Relaxed structures from a DFT study of N at the coherent interface of Rh(111) with Ru(0001)

They can include metastable forms and reference structures, such as a clean host or a free molecule. Learned potentials proposed many of the starting structures, and made any amorphous part.

A periodic cell (NRh84Ru48), relaxed in r2SCAN with the first 24 atoms held:
133
Lattice="8.0618 4.6545 0 -8.0618 4.6545 0 1.3436 -0.7757 23.9322" pbc="T T T"
Ru -1.354 2.332 19.419
Ru 1.334 2.332 19.419
Ru 4.021 2.332 19.419
Ru -5.385 4.658 19.419
Ru -2.697 4.659 19.419
Ru -0.01 4.659 19.419
Ru 2.677 4.659 19.419
Ru 5.365 4.659 19.419
Ru 8.052 4.659 19.419
Ru -1.354 6.986 19.419
Ru 1.334 6.986 19.419
Ru 4.021 6.986 19.419
Rh -0.01 1.556 21.583
Rh 2.678 1.556 21.583
Rh -6.728 3.884 21.583
Rh -4.041 3.883 21.583
Rh -1.354 3.883 21.583
Rh 1.334 3.883 21.583
Rh 4.021 3.883 21.583
Rh 6.708 3.884 21.583
Rh -2.697 6.21 21.583
Rh -0.01 6.21 21.583
Rh 2.677 6.21 21.583
Rh 5.365 6.21 21.583
Rh -1.353 0.78 2.059
Rh 1.334 0.78 2.058
Rh -2.698 3.108 2.061
Rh -0.01 3.107 2.059
Rh 2.679 3.108 2.061
Rh 5.366 3.107 2.061
Rh -4.041 5.436 2.061
Rh -1.354 5.434 2.061
Rh 1.335 5.434 2.061
Rh 4.022 5.436 2.06
Rh -0.009 7.761 2.061
Rh 2.676 7.762 2.061
Rh -1.357 2.336 4.242
Rh 1.339 2.336 4.241
Rh 4.024 2.333 4.25
Rh -5.383 4.66 4.248
Rh -2.697 4.663 4.25
Rh -0.01 4.662 4.248
Rh 2.679 4.663 4.25
Rh 5.364 4.66 4.248
Rh 8.053 4.655 4.241
Rh 4.019 6.987 4.25
Rh -1.354 6.986 4.25
Rh 1.336 6.986 4.25
Rh -2.701 1.566 6.433
Rh -0.009 1.558 6.386
Rh 2.683 1.567 6.433
Rh -4.045 3.889 6.441
Rh -1.362 3.887 6.433
Rh 1.343 3.887 6.433
Rh 4.027 3.889 6.441
Rh 6.713 3.878 6.433
Rh -2.696 6.213 6.439
Rh -0.009 6.206 6.441
Rh 2.678 6.213 6.439
Rh 1.33 8.532 6.432
Rh 1.404 0.742 8.588
Rh -2.735 3.13 8.627
Rh 2.718 3.13 8.627
Rh 5.37 3.096 8.646
Rh -0.009 3.185 8.586
Rh -4.03 5.443 8.646
Rh -1.363 5.437 8.646
Rh 1.347 5.438 8.646
Rh 4.014 5.444 8.646
Rh 6.641 5.395 8.588
Rh -0.009 7.718 8.626
Rh 2.675 7.751 8.646
N -0.009 1.555 9.73
Rh 4.028 2.322 10.886
Rh -1.421 2.373 10.921
Rh 1.402 2.374 10.921
Rh -5.345 4.637 10.901
Rh 5.325 4.637 10.902
Rh 8.053 4.578 10.922
Rh -2.691 4.671 10.887
Rh -0.01 4.705 10.901
Rh 2.672 4.67 10.887
Rh -1.366 6.987 10.887
Rh 1.346 6.986 10.887
Rh 4.014 6.977 10.886
Ru -2.697 1.559 13.058
Ru -0.008 1.56 13.104
Ru 2.681 1.56 13.058
Ru -6.724 3.887 13.058
Ru -4.039 3.888 13.061
Ru -1.351 3.89 13.059
Ru 1.335 3.89 13.059
Ru 4.023 3.887 13.061
Ru 6.708 3.887 13.059
Ru -2.695 6.214 13.059
Ru -0.008 6.215 13.06
Ru 2.679 6.214 13.059
Ru -4.039 2.332 15.169
Ru -1.355 2.335 15.18
Ru 1.337 2.335 15.18
Ru 4.021 2.332 15.169
Ru -5.382 4.659 15.182
Ru -2.695 4.66 15.17
Ru -0.009 4.663 15.183
Ru 2.677 4.66 15.169
Ru 5.363 4.659 15.183
Ru 8.053 4.657 15.18
Ru -1.353 6.989 15.169
Ru 1.335 6.988 15.169
Ru -2.698 1.56 17.309
Ru -0.008 1.559 17.317
Ru 2.68 1.56 17.309
Ru -6.726 3.884 17.309
Ru -4.038 3.885 17.309
Ru -1.354 3.888 17.309
Ru 1.337 3.888 17.309
Ru 4.021 3.886 17.309
Ru 6.71 3.885 17.309
Ru -2.696 6.214 17.308
Ru -0.008 6.216 17.309
Ru 2.678 6.214 17.309
Rh -1.354 0.782 23.807
Rh 1.334 0.782 23.806
Rh 4.021 0.783 23.807
Rh -5.385 3.108 23.807
Rh -2.698 3.109 23.807
Rh -0.011 3.11 23.808
Rh 2.677 3.109 23.807
Rh 5.365 3.11 23.807
Rh 8.052 3.109 23.807
Rh -1.354 5.437 23.807
Rh 1.333 5.435 23.807
Rh 4.02 5.436 23.807

A periodic cell (NRh84Ru48), relaxed in r2SCAN with the first 24 atoms held:
133
Lattice="8.0618 4.6545 0 -8.0618 4.6545 0 1.3436 -0.7757 23.9322" pbc="T T T"
Ru -1.354 2.332 19.419
Ru 1.334 2.332 19.419
Ru 4.021 2.332 19.419
Ru -5.385 4.658 19.419
Ru -2.697 4.659 19.419
Ru -0.01 4.659 19.419
Ru 2.677 4.659 19.419
Ru 5.365 4.659 19.419
Ru 8.052 4.659 19.419
Ru -1.354 6.986 19.419
Ru 1.334 6.986 19.419
Ru 4.021 6.986 19.419
Rh -0.01 1.556 21.583
Rh 2.678 1.556 21.583
Rh -6.728 3.884 21.583
Rh -4.041 3.883 21.583
Rh -1.354 3.883 21.583
Rh 1.334 3.883 21.583
Rh 4.021 3.883 21.583
Rh 6.708 3.884 21.583
Rh -2.697 6.21 21.583
Rh -0.01 6.21 21.583
Rh 2.677 6.21 21.583
Rh 5.365 6.21 21.583
Rh 1.329 0.784 2.054
Rh -2.695 3.108 2.059
Rh -0.01 3.111 2.063
Rh 2.677 3.111 2.06
Rh 5.365 3.111 2.062
Rh -4.037 5.438 2.054
Rh -1.352 5.435 2.062
Rh 1.332 5.435 2.063
Rh 4.022 5.435 2.062
Rh 6.706 5.435 2.062
Rh -0.012 7.762 2.059
Rh 2.677 7.758 2.054
Rh -0.014 0.015 4.245
Rh 1.324 2.334 4.245
Rh 4.03 2.335 4.245
Rh -5.384 4.662 4.202
Rh -2.692 4.669 4.245
Rh 1.339 6.981 4.245
Rh 4.016 6.981 4.245
Rh -1.359 2.338 4.251
Rh -0.009 4.662 4.251
Rh 2.678 4.654 4.251
Rh 5.364 4.662 4.251
Rh -1.347 6.993 4.251
Rh -0.051 1.583 6.438
Rh 2.678 1.635 6.398
Rh -3.975 3.849 6.398
Rh -2.656 6.237 6.437
Rh 2.677 6.168 6.438
Rh 1.267 8.504 6.399
Rh -1.348 3.897 6.456
Rh 1.322 3.887 6.456
Rh 4.032 3.887 6.455
Rh 6.702 3.897 6.455
Rh -0.003 6.204 6.456
Rh 5.358 6.205 6.456
N -5.384 4.662 7.57
Rh 1.265 0.819 8.718
Rh -2.655 3.083 8.673
Rh -0.003 3.119 8.656
Rh 5.358 3.119 8.656
Rh 2.678 3.155 8.673
Rh -1.346 5.426 8.656
Rh 1.322 5.435 8.656
Rh 4.033 5.435 8.656
Rh 6.702 5.426 8.656
Rh -3.97 5.474 8.718
Rh -0.052 7.738 8.674
Rh 2.677 7.685 8.72
Rh -4.034 2.333 10.907
Rh -1.35 2.329 10.9
Rh 1.337 2.338 10.907
Rh 4.016 2.338 10.906
Rh -5.385 4.659 10.947
Rh -2.695 4.651 10.907
Rh -0.01 4.659 10.898
Rh 2.677 4.664 10.899
Rh 5.364 4.659 10.898
Rh 8.048 4.651 10.907
Rh -1.358 6.984 10.9
Rh 1.326 6.987 10.907
Ru -2.693 1.557 13.062
Ru -0.008 1.561 13.065
Ru 2.679 1.567 13.067
Ru -4.034 3.885 13.067
Ru -1.347 3.887 13.061
Ru 1.334 3.892 13.062
Ru 4.024 3.892 13.061
Ru 6.705 3.887 13.061
Ru -2.696 6.215 13.065
Ru -0.011 6.212 13.062
Ru 2.679 6.214 13.064
Ru 1.33 8.539 13.067
Ru -0.01 0.005 15.174
Ru -4.039 2.333 15.174
Ru -1.353 2.333 15.174
Ru 1.334 2.334 15.174
Ru 4.021 2.334 15.174
Ru -5.384 4.66 15.177
Ru -2.695 4.66 15.174
Ru -0.009 4.66 15.176
Ru 2.678 4.661 15.174
Ru 5.365 4.66 15.176
Ru -1.353 6.988 15.175
Ru 1.333 6.987 15.174
Ru -2.696 1.559 17.309
Ru -0.008 1.559 17.309
Ru 2.679 1.56 17.309
Ru -6.727 3.887 17.309
Ru -4.039 3.886 17.309
Ru -1.353 3.887 17.309
Ru 1.336 3.887 17.309
Ru 4.022 3.887 17.309
Ru 6.71 3.887 17.309
Ru -2.696 6.214 17.309
Ru -0.009 6.214 17.309
Ru 2.679 6.214 17.31
Rh -1.355 0.782 23.807
Rh 1.332 0.784 23.807
Rh 4.02 0.783 23.806
Rh -5.386 3.11 23.806
Rh -2.698 3.11 23.806
Rh -0.011 3.111 23.807
Rh 2.676 3.109 23.807
Rh 5.364 3.109 23.807
Rh 8.051 3.111 23.807
Rh -1.353 5.438 23.807
Rh 1.334 5.437 23.807
Rh 4.02 5.436 23.807

A periodic cell (NRh84Ru48), relaxed in r2SCAN with the first 24 atoms held:
133
Lattice="8.0618 4.6545 0 -8.0618 4.6545 0 1.3436 -0.7757 23.9322" pbc="T T T"
Ru -1.354 2.332 19.419
Ru 1.334 2.332 19.419
Ru 4.021 2.332 19.419
Ru -5.385 4.658 19.419
Ru -2.697 4.659 19.419
Ru -0.01 4.659 19.419
Ru 2.677 4.659 19.419
Ru 5.365 4.659 19.419
Ru 8.052 4.659 19.419
Ru -1.354 6.986 19.419
Ru 1.334 6.986 19.419
Ru 4.021 6.986 19.419
Rh -0.01 1.556 21.583
Rh 2.678 1.556 21.583
Rh -6.728 3.884 21.583
Rh -4.041 3.883 21.583
Rh -1.354 3.883 21.583
Rh 1.334 3.883 21.583
Rh 4.021 3.883 21.583
Rh 6.708 3.884 21.583
Rh -2.697 6.21 21.583
Rh -0.01 6.21 21.583
Rh 2.677 6.21 21.583
Rh 5.365 6.21 21.583
Rh 1.334 0.779 2.058
Rh -2.698 3.107 2.059
Rh -0.01 3.107 2.059
Rh 2.678 3.107 2.059
Rh 5.366 3.108 2.059
Rh -4.04 5.435 2.06
Rh -1.353 5.434 2.06
Rh 1.334 5.433 2.059
Rh 4.021 5.434 2.06
Rh 6.708 5.434 2.06
Rh -0.009 7.761 2.058
Rh 2.677 7.761 2.059
Rh -0.009 0.005 4.245
Rh -1.355 2.334 4.248
Rh 1.334 2.333 4.245
Rh 4.024 2.334 4.248
Rh -5.384 4.659 4.245
Rh -2.698 4.661 4.246
Rh -0.011 4.658 4.246
Rh 2.679 4.658 4.246
Rh 5.366 4.661 4.246
Rh -1.351 6.987 4.246
Rh 1.334 6.985 4.248
Rh 4.02 6.987 4.245
Rh -0.013 1.561 6.426
Rh 2.682 1.561 6.426
Rh -4.037 3.885 6.431
Rh -1.353 3.888 6.438
Rh 1.334 3.889 6.43
Rh 4.022 3.888 6.438
Rh 6.706 3.884 6.431
Rh -2.695 6.212 6.438
Rh -0.011 6.212 6.438
Rh 2.679 6.212 6.438
Rh 5.363 6.212 6.437
Rh 1.334 8.535 6.426
Rh -1.358 0.785 8.617
Rh 1.335 0.781 8.575
Rh -2.698 3.109 8.626
Rh -0.017 3.111 8.617
Rh 2.687 3.111 8.617
Rh 5.369 3.109 8.627
Rh -4.033 5.439 8.617
Rh -1.352 5.435 8.625
Rh 1.335 5.431 8.626
Rh 4.022 5.435 8.625
Rh -0.007 7.754 8.618
Rh 2.678 7.754 8.617
Rh -1.394 2.357 10.847
Rh 1.334 2.438 10.774
Rh 4.062 2.357 10.847
Rh -5.294 4.607 10.776
Rh 7.962 4.607 10.777
Rh 1.334 6.94 10.847
Rh -2.681 4.665 10.876
Rh -0.023 4.672 10.876
Rh 2.691 4.672 10.875
Rh 5.348 4.665 10.877
Rh -1.357 6.969 10.877
Rh 4.025 6.969 10.876
N 1.335 0.783 11.834
Ru -2.68 1.564 13.048
Ru -1.346 3.873 13.048
Ru 4.018 3.873 13.047
Ru -2.711 6.218 13.048
Ru 0.002 6.226 13.049
Ru 2.669 6.226 13.048
Ru -0.062 1.592 13.081
Ru 2.733 1.593 13.08
Ru -4.016 3.874 13.056
Ru 1.336 3.914 13.055
Ru 6.688 3.874 13.056
Ru 1.336 8.478 13.081
Ru -1.365 2.34 15.204
Ru 1.335 2.344 15.187
Ru 4.033 2.34 15.204
Ru -5.374 4.655 15.186
Ru -2.694 4.661 15.167
Ru -0.011 4.662 15.167
Ru 2.68 4.662 15.167
Ru 5.362 4.661 15.167
Ru 8.043 4.655 15.186
Ru -1.354 6.984 15.168
Ru 1.335 6.972 15.204
Ru 4.022 6.985 15.167
Ru -0.01 1.56 17.306
Ru 2.68 1.56 17.306
Ru -6.727 3.885 17.305
Ru -4.036 3.884 17.313
Ru -1.352 3.891 17.31
Ru 1.335 3.891 17.314
Ru 4.022 3.891 17.309
Ru 6.706 3.885 17.313
Ru -2.692 6.211 17.31
Ru -0.013 6.211 17.311
Ru 2.682 6.211 17.311
Ru 5.362 6.212 17.31
Rh -1.355 0.782 23.806
Rh 1.333 0.782 23.808
Rh 4.021 0.782 23.808
Rh -5.384 3.109 23.807
Rh -2.698 3.109 23.806
Rh -0.01 3.109 23.806
Rh 2.677 3.109 23.805
Rh 5.364 3.109 23.806
Rh 8.051 3.109 23.806
Rh -1.354 5.436 23.807
Rh 1.333 5.436 23.807
Rh 4.021 5.436 23.806

A periodic cell (NRh84Ru48), relaxed in r2SCAN with the first 24 atoms held:
133
Lattice="8.0618 4.6545 0 -8.0618 4.6545 0 1.3436 -0.7757 23.9322" pbc="T T T"
Ru -1.354 2.332 19.419
Ru 1.334 2.332 19.419
Ru 4.021 2.332 19.419
Ru -5.385 4.658 19.419
Ru -2.697 4.659 19.419
Ru -0.01 4.659 19.419
Ru 2.677 4.659 19.419
Ru 5.365 4.659 19.419
Ru 8.052 4.659 19.419
Ru -1.354 6.986 19.419
Ru 1.334 6.986 19.419
Ru 4.021 6.986 19.419
Rh -0.01 1.556 21.583
Rh 2.678 1.556 21.583
Rh -6.728 3.884 21.583
Rh -4.041 3.883 21.583
Rh -1.354 3.883 21.583
Rh 1.334 3.883 21.583
Rh 4.021 3.883 21.583
Rh 6.708 3.884 21.583
Rh -2.697 6.21 21.583
Rh -0.01 6.21 21.583
Rh 2.677 6.21 21.583
Rh 5.365 6.21 21.583
Rh 1.333 0.779 2.05
Rh -2.699 3.107 2.05
Rh 2.677 3.105 2.049
Rh -4.041 5.434 2.05
Rh -0.009 7.762 2.049
Rh 2.677 7.76 2.05
Rh -0.012 3.108 2.051
Rh 5.365 3.107 2.052
Rh -1.353 5.434 2.051
Rh 1.333 5.432 2.051
Rh 4.02 5.432 2.051
Rh 6.706 5.434 2.051
Rh -0.013 0.007 4.234
Rh -1.361 2.336 4.23
Rh 1.33 2.333 4.234
Rh 4.023 2.333 4.234
Rh -5.385 4.659 4.229
Rh -2.696 4.661 4.234
Rh -0.011 4.659 4.239
Rh 2.677 4.651 4.23
Rh 5.364 4.659 4.239
Rh -1.347 6.991 4.23
Rh 1.334 6.983 4.234
Rh 4.02 6.983 4.234
Rh -2.697 1.557 6.428
Rh -0.024 1.565 6.404
Rh 2.677 1.564 6.404
Rh -4.036 3.881 6.405
Rh -1.354 3.885 6.428
Rh 1.333 3.886 6.428
Rh 4.021 3.885 6.428
Rh 6.707 3.884 6.428
Rh -2.684 6.22 6.405
Rh -0.01 6.212 6.428
Rh 2.677 6.197 6.404
Rh 1.328 8.536 6.405
Rh 1.291 0.804 8.546
Rh -3.998 5.459 8.547
Rh 2.677 7.712 8.546
Rh -2.702 3.109 8.622
Rh -0.015 3.112 8.617
Rh 2.677 3.101 8.621
Rh 5.37 3.112 8.617
Rh -1.346 5.436 8.617
Rh 1.333 5.426 8.618
Rh 4.023 5.426 8.617
Rh 6.701 5.436 8.616
Rh -0.004 7.764 8.622
Rh -5.385 4.659 10.487
Rh 1.318 2.346 10.844
Rh 4.034 2.346 10.843
Rh -2.678 4.663 10.842
Rh 8.031 4.663 10.842
Rh 1.326 6.967 10.844
Rh 4.025 6.967 10.843
Rh -1.357 2.333 10.86
Rh -0.011 4.659 10.868
Rh 2.676 4.655 10.86
Rh 5.364 4.66 10.868
Rh -1.352 6.987 10.861
N -5.385 4.664 12.314
Ru -2.692 1.561 13.036
Ru -0.026 1.57 13.043
Ru -1.35 3.883 13.036
Ru 1.338 3.891 13.034
Ru 4.02 3.891 13.034
Ru 6.708 3.884 13.035
Ru -2.68 6.225 13.043
Ru -0.013 6.215 13.036
Ru 2.679 6.194 13.043
Ru 2.679 1.697 13.136
Ru -3.922 3.82 13.135
Ru 1.217 8.473 13.136
Ru -0.029 0.018 15.185
Ru -1.352 2.332 15.179
Ru 1.314 2.343 15.186
Ru 4.042 2.343 15.186
Ru -5.384 4.66 15.222
Ru -2.678 4.672 15.185
Ru -0.009 4.659 15.164
Ru 2.678 4.66 15.177
Ru 5.365 4.66 15.164
Ru -1.355 6.987 15.179
Ru 1.336 6.964 15.185
Ru 4.019 6.965 15.185
Ru -2.694 1.556 17.31
Ru -0.012 1.561 17.327
Ru 2.679 1.567 17.311
Ru -4.033 3.883 17.312
Ru -1.349 3.886 17.311
Ru 1.333 3.89 17.311
Ru 4.024 3.89 17.31
Ru 6.706 3.887 17.31
Ru -2.693 6.215 17.326
Ru -0.011 6.21 17.31
Ru 2.679 6.209 17.326
Ru 1.328 8.538 17.312
Rh -1.355 0.781 23.801
Rh 1.332 0.782 23.802
Rh 4.02 0.782 23.802
Rh -2.698 3.108 23.802
Rh -0.011 3.109 23.801
Rh 2.676 3.108 23.801
Rh 5.364 3.108 23.801
Rh 8.051 3.109 23.801
Rh -1.354 5.436 23.802
Rh 1.333 5.435 23.801
Rh 4.02 5.435 23.802
Rh 2.676 7.763 23.803

A periodic cell (NRh84Ru48), relaxed in r2SCAN with the first 24 atoms held:
133
Lattice="8.0618 4.6545 0 -8.0618 4.6545 0 1.3436 -0.7757 23.9322" pbc="T T T"
Ru -1.354 2.332 19.419
Ru 1.334 2.332 19.419
Ru 4.021 2.332 19.419
Ru -5.385 4.658 19.419
Ru -2.697 4.659 19.419
Ru -0.01 4.659 19.419
Ru 2.677 4.659 19.419
Ru 5.365 4.659 19.419
Ru 8.052 4.659 19.419
Ru -1.354 6.986 19.419
Ru 1.334 6.986 19.419
Ru 4.021 6.986 19.419
Rh -0.01 1.556 21.583
Rh 2.678 1.556 21.583
Rh -6.728 3.884 21.583
Rh -4.041 3.883 21.583
Rh -1.354 3.883 21.583
Rh 1.334 3.883 21.583
Rh 4.021 3.883 21.583
Rh 6.708 3.884 21.583
Rh -2.697 6.21 21.583
Rh -0.01 6.21 21.583
Rh 2.677 6.21 21.583
Rh 5.365 6.21 21.583
Rh 1.334 0.779 2.055
Rh -2.7 3.109 2.055
Rh -0.01 3.108 2.058
Rh 2.677 3.103 2.055
Rh 5.365 3.108 2.058
Rh -4.041 5.433 2.056
Rh -1.353 5.434 2.059
Rh 1.333 5.434 2.059
Rh 4.021 5.434 2.059
Rh 6.708 5.434 2.059
Rh -0.007 7.763 2.054
Rh 2.677 7.762 2.056
Rh -0.013 0.009 4.242
Rh -1.364 2.338 4.235
Rh 1.328 2.333 4.242
Rh 4.026 2.333 4.242
Rh 2.677 4.647 4.236
Rh -5.385 4.659 4.243
Rh -2.694 4.664 4.242
Rh -0.01 4.66 4.25
Rh 5.365 4.66 4.25
Rh -1.343 6.993 4.235
Rh 1.335 6.982 4.242
Rh 4.019 6.982 4.242
Rh -0.035 1.572 6.408
Rh 2.678 1.561 6.415
Rh -4.039 3.883 6.415
Rh -1.359 3.891 6.44
Rh 1.331 3.877 6.44
Rh 4.023 3.877 6.44
Rh 6.714 3.891 6.44
Rh -2.673 6.227 6.408
Rh -0.001 6.214 6.44
Rh 2.677 6.184 6.406
Rh 5.356 6.214 6.44
Rh 1.331 8.538 6.415
Rh 1.168 0.874 8.575
Rh -2.683 3.099 8.645
Rh -0.034 3.133 8.643
Rh 2.678 3.124 8.644
Rh 5.391 3.134 8.643
Rh -1.317 5.442 8.644
Rh 1.323 5.399 8.643
Rh 4.032 5.4 8.643
Rh 6.673 5.442 8.643
Rh -3.874 5.53 8.575
Rh 2.677 7.568 8.574
Rh -0.024 7.754 8.645
N -5.384 4.657 9.228
Rh -1.352 2.33 10.884
Rh 1.328 2.354 10.899
Rh 4.024 2.354 10.898
Rh -2.677 4.652 10.898
Rh -0.011 4.659 10.885
Rh 2.676 4.663 10.885
Rh 5.363 4.659 10.885
Rh 8.029 4.652 10.898
Rh -1.358 6.984 10.885
Rh 1.316 6.971 10.899
Rh 4.037 6.971 10.899
Rh -5.385 4.661 11.097
Ru -2.692 1.561 13.056
Ru -0.008 1.561 13.058
Ru 2.679 1.6 13.097
Ru -4.006 3.868 13.097
Ru -1.352 3.884 13.057
Ru 1.338 3.889 13.056
Ru 4.019 3.889 13.056
Ru 6.709 3.884 13.057
Ru -2.697 6.215 13.058
Ru -0.012 6.216 13.057
Ru 2.678 6.215 13.058
Ru 1.301 8.522 13.097
Ru -0.015 0.008 15.179
Ru -1.352 2.332 15.175
Ru 1.33 2.336 15.181
Ru 4.025 2.337 15.181
Ru -5.384 4.661 15.182
Ru -2.692 4.663 15.179
Ru -0.009 4.66 15.171
Ru 2.678 4.662 15.174
Ru 5.365 4.66 15.171
Ru -1.355 6.987 15.175
Ru 1.334 6.981 15.18
Ru 4.022 6.981 15.18
Ru -2.695 1.557 17.31
Ru -0.01 1.56 17.312
Ru 2.679 1.56 17.311
Ru -6.728 3.886 17.311
Ru -4.039 3.886 17.311
Ru -1.351 3.886 17.31
Ru 1.334 3.889 17.31
Ru 4.023 3.888 17.31
Ru 6.708 3.887 17.31
Ru -2.695 6.215 17.312
Ru -0.01 6.212 17.31
Ru 2.678 6.212 17.312
Rh 1.332 0.782 23.806
Rh 4.02 0.781 23.805
Rh -5.385 3.109 23.805
Rh -2.698 3.109 23.805
Rh -0.011 3.109 23.805
Rh 2.676 3.108 23.805
Rh 5.364 3.108 23.805
Rh 8.051 3.109 23.805
Rh -1.354 5.437 23.806
Rh 1.334 5.435 23.805
Rh 4.02 5.434 23.805
Rh 6.707 5.435 23.805

A periodic cell (NRh84Ru48), relaxed in r2SCAN with the first 24 atoms held:
133
Lattice="8.0618 4.6545 0 -8.0618 4.6545 0 1.3436 -0.7757 23.9322" pbc="T T T"
Ru -1.354 2.332 19.419
Ru 1.334 2.332 19.419
Ru 4.021 2.332 19.419
Ru -5.385 4.658 19.419
Ru -2.697 4.659 19.419
Ru -0.01 4.659 19.419
Ru 2.677 4.659 19.419
Ru 5.365 4.659 19.419
Ru 8.052 4.659 19.419
Ru -1.354 6.986 19.419
Ru 1.334 6.986 19.419
Ru 4.021 6.986 19.419
Rh -0.01 1.556 21.583
Rh 2.678 1.556 21.583
Rh -6.728 3.884 21.583
Rh -4.041 3.883 21.583
Rh -1.354 3.883 21.583
Rh 1.334 3.883 21.583
Rh 4.021 3.883 21.583
Rh 6.708 3.884 21.583
Rh -2.697 6.21 21.583
Rh -0.01 6.21 21.583
Rh 2.677 6.21 21.583
Rh 5.365 6.21 21.583
Rh 1.334 0.78 2.057
Rh -2.701 3.109 2.057
Rh -0.011 3.107 2.058
Rh 2.679 3.107 2.058
Rh 5.368 3.109 2.056
Rh -4.04 5.435 2.058
Rh -1.354 5.434 2.061
Rh 1.334 5.43 2.056
Rh 4.021 5.434 2.06
Rh 6.707 5.435 2.058
Rh -0.009 7.76 2.058
Rh 2.677 7.76 2.057
Rh -4.042 2.333 4.249
Rh -1.362 2.337 4.236
Rh 1.333 2.336 4.24
Rh 4.029 2.338 4.236
Rh -5.381 4.659 4.24
Rh -2.697 4.661 4.249
Rh -0.01 4.66 4.249
Rh 2.679 4.66 4.249
Rh 5.366 4.661 4.249
Rh 8.05 4.658 4.24
Rh -1.352 6.987 4.25
Rh 1.334 6.977 4.235
Rh -2.701 1.56 6.438
Rh -0.03 1.57 6.404
Rh 2.698 1.57 6.404
Rh -4.043 3.887 6.442
Rh -1.357 3.889 6.438
Rh 1.334 3.884 6.441
Rh 4.025 3.889 6.438
Rh 6.711 3.887 6.442
Rh -2.692 6.215 6.439
Rh -0.01 6.208 6.439
Rh 2.678 6.207 6.438
Rh 1.334 8.516 6.402
Rh 1.335 0.78 8.444
Rh -2.697 3.108 8.64
Rh -0.026 3.124 8.624
Rh 2.696 3.125 8.624
Rh 5.367 3.107 8.64
Rh -4.016 5.44 8.625
Rh -1.352 5.435 8.648
Rh 1.335 5.432 8.639
Rh 4.022 5.435 8.648
Rh 6.686 5.44 8.624
Rh -0.015 7.739 8.624
Rh 2.684 7.738 8.623
N 1.334 0.788 10.306
Rh -1.362 2.339 10.88
Rh 4.029 2.339 10.88
Rh 1.333 2.547 10.915
Rh -5.204 4.557 10.915
Rh -2.657 4.649 10.887
Rh 5.324 4.649 10.886
Rh 7.873 4.557 10.914
Rh -0.02 4.705 10.887
Rh 2.687 4.705 10.887
Rh -1.386 6.961 10.888
Rh 1.334 6.979 10.881
Rh 4.053 6.961 10.887
Ru -2.69 1.554 13.059
Ru -0.011 1.563 13.077
Ru 2.682 1.563 13.077
Ru -6.727 3.885 13.078
Ru -4.022 3.879 13.084
Ru -1.343 3.887 13.059
Ru 1.336 3.908 13.085
Ru 4.014 3.888 13.059
Ru 6.693 3.879 13.084
Ru -2.701 6.209 13.059
Ru -0.011 6.224 13.059
Ru 2.682 6.223 13.059
Ru -0.011 0.006 15.176
Ru -1.35 2.333 15.17
Ru 1.335 2.336 15.177
Ru 4.019 2.333 15.17
Ru -5.382 4.66 15.176
Ru -2.69 4.661 15.178
Ru -0.012 4.667 15.179
Ru 2.681 4.667 15.179
Ru 5.359 4.661 15.178
Ru -1.356 6.982 15.178
Ru 1.335 6.991 15.17
Ru 4.025 6.983 15.178
Ru -2.695 1.56 17.31
Ru -0.008 1.56 17.309
Ru 2.678 1.56 17.309
Ru -6.727 3.887 17.309
Ru -4.038 3.886 17.308
Ru -1.352 3.886 17.31
Ru 1.335 3.888 17.309
Ru 4.022 3.886 17.31
Ru 6.708 3.886 17.309
Ru -2.697 6.215 17.31
Ru -0.008 6.215 17.31
Ru 2.678 6.215 17.31
Rh -1.354 0.782 23.806
Rh 1.333 0.782 23.806
Rh 4.021 0.782 23.806
Rh -5.385 3.109 23.806
Rh -2.698 3.109 23.805
Rh -0.011 3.11 23.806
Rh 2.677 3.109 23.805
Rh 5.365 3.11 23.805
Rh 8.052 3.109 23.806
Rh -1.353 5.437 23.805
Rh 1.334 5.435 23.805
Rh 4.021 5.436 23.805
